Relaxed structures from a DFT study of the aqueous cleavage of the Si-O bond of Si(CH3)3-OSi(OH)3 (a cluster model of a silylated oxide or low-k film) by NH3; 3 further explicit waters

They can include metastable forms and fragments. Learned potentials proposed many of the starting structures.

The reactants' complex (3 C, 21 H, 1 N, 7 O and 2 Si atoms, singlet), relaxed in B3LYP-D4 in a continuum of water:
34
pbc="F F F"
C 0.228 -3.607 0.149
Si -0.724 -2.013 -0.031
C -1.893 -1.77 1.404
C -1.64 -1.949 -1.652
O 0.375 -0.749 -0.054
Si 1.254 0.124 1.05
O 1.658 -0.879 2.307
O 2.68 0.505 0.304
O 0.436 1.379 1.578
N -1.657 1.896 0.031
O 2.164 2.625 -1.43
O 1.191 3.778 0.812
O -0.019 1.074 -2.243
H -0.455 -4.473 0.163
H 0.931 -3.742 -0.689
H 0.807 -3.615 1.086
H -1.353 -1.78 2.365
H -2.428 -0.81 1.322
H -2.645 -2.577 1.429
H -0.949 -2.034 -2.506
H -2.199 -1.004 -1.754
H -2.363 -2.779 -1.716
H 2.124 -1.7 2.092
H 2.628 1.218 -0.372
H -0.862 1.687 0.736
H -2.458 1.279 0.195
H -1.273 1.721 -0.917
H -1.964 2.87 0.108
H 2.815 3.139 -1.931
H 1.866 3.202 -0.677
H 0.943 2.871 1.18
H 1.872 4.124 1.408
H 0.747 1.673 -2.097
H 0.164 0.316 -1.652

The products' complex (3 C, 21 H, 1 N, 7 O and 2 Si atoms, singlet), relaxed in B3LYP-D4 in a continuum of water:
34
pbc="F F F"
C 1.903 1.301 1.547
Si 1.466 -0.501 1.582
C 2.059 -1.372 3.109
C 1.874 -1.399 0.012
O -1.509 0.446 -0.506
Si -1.067 1.737 -1.324
O 0.357 1.59 -2.135
O -0.762 3.08 -0.399
O -2.299 2.084 -2.388
N -0.378 -0.537 1.68
O -1.278 -1.88 -1.743
O -4.006 0.174 0.393
O 0.552 -0.804 -3.462
H 1.487 1.796 0.657
H 1.526 1.819 2.444
H 2.999 1.416 1.522
H 1.714 -0.857 4.02
H 3.161 -1.394 3.126
H 1.697 -2.413 3.138
H 1.47 -0.869 -0.863
H 1.467 -2.423 0.022
H 2.968 -1.468 -0.102
H 0.486 0.747 -2.637
H -1.489 3.4 0.154
H -2.172 2.851 -2.966
H -0.745 -1.493 1.76
H -0.835 -0.103 0.801
H -0.737 -0.022 2.494
H -1.42 -1.008 -1.265
H -2.127 -2.083 -2.162
H -4.596 0.415 -0.335
H -3.085 0.3 0.026
H -0.091 -1.305 -2.897
H 1.409 -1.228 -3.302
